Relaxed point defects in Bi2Sn2S5 (Pnma)

Each is one defect in a periodic cell, named by the atoms that it adds and removes. Nearby atoms may have rearranged, and its site needn't be the most stable one. Unless it was free, the lattice is the bulk crystal's, which may come from another functional.

One interstitial H atom (Bi24HS60Sn24, charge +1), loosely relaxed in r2SCAN+rVV10:
109
Lattice="0 0 -11.4262 0 -11.9314 0 -19.8128 0 0" pbc="T T T"
S -5.301 -10.823 -11.371
S -5.31 -6.858 -11.378
S -5.316 -2.861 -11.372
Sn -1.81 -11.063 -11.333
Sn -1.813 -7.088 -11.337
Sn -1.812 -3.106 -11.336
S -8.296 -8.837 -10.699
S -8.295 -4.855 -10.715
S -8.301 -0.861 -10.696
Bi -12.311 -8.684 -10.162
Bi -12.283 -0.993 -10.144
S -0.454 -9.063 -9.994
S -0.459 -5.086 -9.997
Bi -12.327 -4.84 -10.004
S -0.451 -1.106 -9.994
Bi -5.911 -8.752 -9.503
Bi -5.927 -4.777 -9.514
Bi -5.92 -0.799 -9.502
S -17.161 -11.028 -9.266
S -17.161 -7.05 -9.269
S -17.15 -3.08 -9.274
Sn -9.441 -10.82 -9.107
Sn -9.417 -6.854 -9.108
Sn -9.416 -2.851 -9.097
S -13.544 -10.805 -8.787
S -3.433 -11.083 -8.639
S -3.437 -7.109 -8.64
S -13.335 -6.798 -8.557
S -3.437 -3.123 -8.64
S -13.324 -2.847 -8.557
Sn -19.363 -11.05 -8.053
Sn -19.364 -7.046 -8.047
Sn -19.351 -3.094 -8.044
S -7.234 -6.86 -7.853
S -7.228 -2.877 -7.855
S -7.258 -10.827 -7.83
H -12.75 -10.782 -7.712
Bi -15.926 -9.061 -7.607
Bi -15.877 -5.116 -7.634
Bi -15.885 -1.145 -7.635
S -10.338 -4.852 -7.182
S -10.352 -0.901 -7.159
Bi -2.469 -9.068 -7.141
S -10.368 -8.811 -7.15
Bi -2.477 -5.088 -7.139
Bi -2.468 -1.116 -7.14
S -18.259 -9.047 -6.399
S -18.227 -5.075 -6.418
S -18.228 -1.106 -6.416
Sn -11.721 -6.824 -5.885
Sn -11.723 -2.857 -5.899
S -15.215 -11.024 -5.775
S -15.239 -7.042 -5.755
S -15.228 -3.074 -5.768
S -4.597 -9.114 -5.668
Sn -8.075 -8.764 -5.716
S -4.603 -5.138 -5.666
S -4.597 -1.158 -5.668
Sn -8.08 -0.866 -5.702
Sn -8.073 -4.813 -5.627
Sn -11.663 -10.796 -5.509
S -1.611 -11.117 -5.006
S -1.613 -7.139 -5.006
S -1.614 -3.164 -5.009
Bi -17.335 -11.027 -4.285
S -9.416 -10.785 -4.271
Bi -17.364 -7.043 -4.277
S -9.478 -6.775 -4.291
Bi -17.354 -3.067 -4.295
S -9.479 -2.852 -4.291
Bi -3.975 -11.173 -3.79
Bi -3.976 -7.198 -3.79
Bi -3.976 -3.215 -3.791
S -12.522 -8.835 -3.626
S -12.59 -4.815 -3.58
S -12.531 -0.809 -3.602
Sn -0.494 -9.099 -3.405
Sn -0.496 -5.12 -3.407
Sn -0.49 -1.141 -3.407
S -6.475 -8.837 -2.921
S -6.487 -4.853 -2.913
S -6.472 -0.88 -2.917
S -16.372 -9.048 -2.797
S -16.376 -5.072 -2.786
S -16.369 -1.104 -2.795
Sn -10.327 -4.822 -2.479
Sn -10.341 -8.788 -2.341
Sn -10.341 -0.852 -2.34
S -2.681 -9.105 -2.152
S -2.682 -5.126 -2.151
S -2.678 -1.151 -2.155
Bi -13.896 -6.687 -1.963
Bi -13.886 -2.774 -1.96
Bi -13.867 -10.708 -1.947
S -19.365 -11.095 -1.446
Bi -7.419 -10.834 -1.422
S -19.367 -7.117 -1.443
Bi -7.44 -6.864 -1.421
S -19.366 -3.139 -1.441
Bi -7.442 -2.871 -1.422
S -11.491 -10.753 -0.738
S -11.518 -6.821 -0.732
S -11.511 -2.786 -0.734
Sn -18.021 -9.103 -0.117
S -14.49 -8.771 -0.09
Sn -18.025 -5.123 -0.116
S -14.466 -4.798 -0.089
Sn -18.02 -1.146 -0.118
S -14.464 -0.84 -0.087

One interstitial H atom (Bi24HS60Sn24, charge -1), loosely relaxed in r2SCAN+rVV10:
109
Lattice="0 0 -11.4262 0 -11.9314 0 -19.8128 0 0" pbc="T T T"
S -5.371 -10.969 -11.362
S -5.36 -6.994 -11.36
S -5.36 -3.016 -11.36
Sn -1.787 -6.989 -11.322
Sn -1.779 -2.922 -11.321
Sn -1.81 -10.922 -11.19
S -8.331 -8.985 -10.676
S -8.326 -5.01 -10.677
S -8.333 -1.03 -10.677
Bi -12.385 -4.958 -9.967
S -0.468 -4.946 -9.966
Bi -12.355 -8.933 -9.929
S -0.502 -8.939 -9.917
Bi -12.355 -0.98 -9.928
S -0.492 -0.961 -9.929
Bi -5.947 -8.98 -9.475
Bi -5.944 -5.001 -9.469
Bi -5.95 -1.021 -9.477
S -17.149 -10.917 -9.211
S -17.123 -6.918 -9.236
S -17.117 -2.965 -9.223
Sn -9.434 -10.962 -9.096
Sn -9.433 -6.978 -9.089
Sn -9.433 -3.016 -9.091
S -3.514 -10.951 -8.627
S -3.492 -6.957 -8.619
S -3.487 -3.012 -8.622
S -13.364 -10.918 -8.477
S -13.354 -6.944 -8.469
S -13.357 -2.967 -8.469
Sn -19.4 -10.914 -8.097
Sn -19.363 -6.958 -8.096
Sn -19.362 -2.941 -8.092
S -7.259 -10.964 -7.84
S -7.254 -6.989 -7.839
S -7.254 -3.012 -7.839
Bi -15.885 -8.912 -7.596
Bi -15.893 -4.945 -7.636
Bi -15.888 -0.988 -7.594
S -10.4 -8.976 -7.124
Bi -2.492 -8.943 -7.147
S -10.392 -4.999 -7.121
Bi -2.487 -4.981 -7.117
S -10.399 -1.023 -7.125
Bi -2.498 -1.02 -7.146
S -18.239 -8.906 -6.4
S -18.227 -4.931 -6.388
S -18.236 -0.968 -6.388
Sn -11.749 -10.963 -5.802
Sn -11.746 -6.99 -5.818
Sn -11.743 -3.003 -5.817
S -15.258 -10.895 -5.718
S -4.631 -8.999 -5.673
S -15.252 -6.941 -5.713
S -4.622 -5.003 -5.667
S -15.251 -2.949 -5.707
S -4.635 -1.006 -5.671
Sn -8.131 -8.927 -5.558
Sn -8.134 -4.951 -5.559
Sn -8.133 -0.975 -5.561
S -1.635 -10.964 -4.996
S -1.647 -7.018 -5.025
S -1.648 -2.985 -5.026
Bi -17.425 -10.912 -4.338
S -9.493 -10.917 -4.254
Bi -17.415 -6.9 -4.311
Bi -17.418 -3.013 -4.317
S -9.493 -6.939 -4.244
S -9.491 -2.96 -4.246
Bi -3.986 -10.964 -3.811
Bi -3.968 -6.987 -3.796
Bi -3.967 -3.009 -3.796
S -12.644 -8.936 -3.523
S -12.613 -4.948 -3.531
S -12.643 -0.959 -3.522
Sn -0.508 -8.946 -3.366
Sn -0.514 -1.031 -3.376
Sn -0.446 -4.994 -3.254
S -6.509 -8.97 -2.902
S -6.507 -4.989 -2.897
S -6.511 -1.011 -2.901
S -16.38 -8.91 -2.829
S -16.404 -4.955 -2.774
S -16.374 -0.972 -2.841
Sn -10.457 -8.939 -2.282
Sn -10.416 -4.949 -2.288
Sn -10.455 -0.959 -2.283
S -2.709 -8.96 -2.152
S -2.729 -5.001 -2.172
S -2.709 -1.031 -2.154
Bi -13.907 -6.921 -1.919
Bi -13.9 -2.982 -1.916
Bi -13.973 -10.919 -1.842
S -19.427 -6.926 -1.47
S -19.427 -3.056 -1.483
Bi -7.489 -10.953 -1.421
S -19.409 -10.947 -1.438
Bi -7.477 -6.976 -1.419
Bi -7.479 -2.997 -1.416
S -11.564 -10.907 -0.677
S -11.544 -6.927 -0.696
S -11.544 -2.954 -0.691
H -16.676 -10.934 -0.641
Sn -17.601 -0.726 -0.386
Sn -17.591 -9.23 -0.346
Sn -18.062 -4.981 -0.141
S -14.477 -8.882 -0.002
S -14.513 -4.942 -0.014
S -14.479 -1.005 0.001
